Relaxed surfaces of TmNiSn (Pnma)

Miller indices refer to the conventional cell with roughly a = 7.0 Å, b = 4.4 Å, c = 7.6 Å. A slab's termination, or an adsorbate's site, needn't be the most stable one. Unless it was free, the lattice is the bulk crystal's, which may come from another functional.

A (101) slab (12 Ni, 12 Sn and 12 Tm atoms), relaxed in r2SCAN+rVV10:
36
Lattice="4.3852 0 0 0 10.2719 0 0 0 28.7223" pbc="T T F"
Sn 3.289 5.028 7.758
Tm 1.096 7.121 7.836
Tm 3.289 1.928 7.862
Ni 1.096 0.028 8.285
Sn 3.289 9.168 8.433
Ni 1.096 4.113 8.629
Ni 3.289 6.963 9.806
Sn 1.096 1.913 9.928
Ni 3.289 0.798 10.575
Sn 1.096 5.946 10.631
Tm 3.289 3.853 10.773
Tm 1.096 9.09 10.76
Tm 3.289 6.745 12.724
Ni 1.096 4.634 12.857
Sn 3.289 9.859 12.877
Tm 1.096 1.692 12.999
Ni 1.096 8.843 13.748
Sn 3.289 3.776 13.879
Sn 1.096 6.496 14.843
Ni 3.289 1.429 14.975
Tm 3.289 8.58 15.724
Sn 1.096 0.413 15.846
Ni 3.289 5.638 15.865
Tm 1.096 3.527 15.999
Tm 1.096 6.419 17.949
Tm 3.289 1.182 17.962
Sn 3.289 4.326 18.091
Ni 1.096 9.474 18.147
Sn 3.289 8.359 18.794
Ni 1.096 3.309 18.916
Ni 3.289 6.159 20.093
Sn 1.096 1.104 20.29
Ni 3.289 10.244 20.437
Tm 3.289 3.151 20.886
Tm 1.096 8.343 20.86
Sn 1.096 5.243 20.964

A (210) slab (16 Ni, 16 Sn and 16 Tm atoms), relaxed in r2SCAN+rVV10:
48
Lattice="7.5629 0 0 0 11.1909 0 0 0 25.3373" pbc="T T F"
Tm 5.268 5.15 8.15
Tm 6.077 10.745 8.15
Sn 4.206 2.053 8.156
Ni 6.667 2.51 8.172
Sn 7.138 7.648 8.156
Ni 4.678 8.105 8.172
Sn 0.691 4.423 8.73
Sn 3.09 10.018 8.73
Tm 1.411 1.432 9.261
Tm 2.37 7.027 9.261
Ni 3.102 3.952 9.523
Ni 0.679 9.547 9.523
Ni 4.457 0.343 10.398
Ni 6.887 5.938 10.398
Tm 6.039 2.939 10.67
Tm 5.305 8.535 10.67
Sn 4.435 5.526 11.062
Sn 6.91 11.121 11.062
Sn 3.155 2.179 11.638
Sn 0.627 7.775 11.638
Tm 1.485 4.753 11.829
Tm 2.297 10.348 11.829
Ni 0.659 1.8 12.18
Ni 3.123 7.396 12.18
Ni 4.44 3.795 13.157
Ni 6.904 9.391 13.157
Tm 5.266 0.843 13.509
Tm 6.078 6.438 13.509
Sn 6.936 3.416 13.7
Sn 4.408 9.012 13.7
Sn 0.653 0.07 14.275
Sn 3.128 5.665 14.275
Tm 2.257 2.656 14.667
Tm 1.524 8.252 14.667
Ni 0.676 5.253 14.939
Ni 3.105 10.848 14.939
Ni 6.884 1.644 15.814
Ni 4.46 7.239 15.814
Tm 5.192 4.164 16.076
Tm 6.152 9.759 16.076
Sn 4.473 1.172 16.608
Sn 6.871 6.768 16.608
Tm 1.486 0.446 17.188
Ni 2.885 3.086 17.165
Sn 0.424 3.543 17.181
Tm 2.295 6.041 17.188
Ni 0.896 8.681 17.165
Sn 3.357 9.138 17.181

A (100) slab (8 Ni, 8 Sn and 8 Tm atoms), relaxed in r2SCAN+rVV10:
24
Lattice="4.3852 0 0 0 7.5629 0 0 0 29.0237" pbc="T T F"
Tm 1.096 1.75 7.92
Sn 1.096 4.586 8.765
Ni 3.289 3.073 9.062
Sn 3.289 0.571 9.641
Ni 1.096 6.928 9.767
Tm 3.289 5.303 10.837
Tm 1.096 2.261 11.142
Ni 3.289 0.635 12.436
Sn 1.096 6.881 12.392
Ni 1.096 4.41 13.138
Sn 3.289 3.124 13.162
Tm 3.289 6.011 14.411
Tm 1.096 1.551 14.613
Ni 3.289 3.153 15.886
Sn 1.096 4.439 15.862
Sn 3.289 0.682 16.632
Ni 1.096 6.928 16.588
Tm 3.289 5.302 17.881
Tm 1.096 2.26 18.187
Ni 3.289 0.635 19.257
Sn 1.096 6.992 19.382
Ni 1.096 4.49 19.961
Sn 3.289 2.977 20.258
Tm 3.289 5.813 21.103

A (201) slab (16 Ni, 16 Sn and 16 Tm atoms), relaxed in r2SCAN+rVV10:
48
Lattice="4.3852 0 0 0 16.6464 0 0 0 27.89" pbc="T T F"
Sn 3.289 0.778 8.003
Ni 1.096 1.943 8.367
Tm 3.289 3.887 8.467
Tm 3.289 11.745 8.621
Sn 1.096 13.734 8.719
Ni 3.289 14.997 8.885
Sn 3.289 6.903 9.258
Ni 1.096 5.701 9.784
Tm 1.096 8.889 9.976
Tm 1.096 16.553 10.095
Ni 3.289 1.974 10.537
Sn 1.096 3.234 10.483
Ni 1.096 11.684 10.524
Tm 3.289 13.819 11.189
Sn 3.289 10.636 11.453
Tm 3.289 4.829 11.797
Ni 3.289 8.079 11.838
Sn 3.289 0.094 12.345
Sn 1.096 6.848 12.266
Ni 1.096 15.504 12.94
Sn 1.096 12.906 13.142
Tm 1.096 1.996 13.268
Tm 1.096 9.754 13.377
Ni 3.289 11.777 13.927
Ni 1.096 4.869 13.963
Tm 3.289 6.892 14.513
Tm 3.289 14.65 14.622
Sn 3.289 3.74 14.748
Ni 3.289 1.142 14.95
Sn 1.096 16.553 15.545
Sn 3.289 9.798 15.624
Ni 1.096 8.567 16.052
Tm 1.096 11.817 16.093
Sn 1.096 6.01 16.437
Tm 1.096 2.827 16.701
Ni 3.289 4.962 17.366
Sn 3.289 13.413 17.407
Ni 1.096 14.672 17.353
Tm 3.289 0.093 17.795
Tm 3.289 7.757 17.914
Ni 3.289 10.945 18.106
Sn 1.096 9.744 18.632
Ni 1.096 1.65 19.005
Sn 3.289 2.913 19.171
Tm 1.096 4.902 19.269
Tm 1.096 12.759 19.423
Ni 3.289 14.704 19.523
Sn 1.096 15.869 19.887
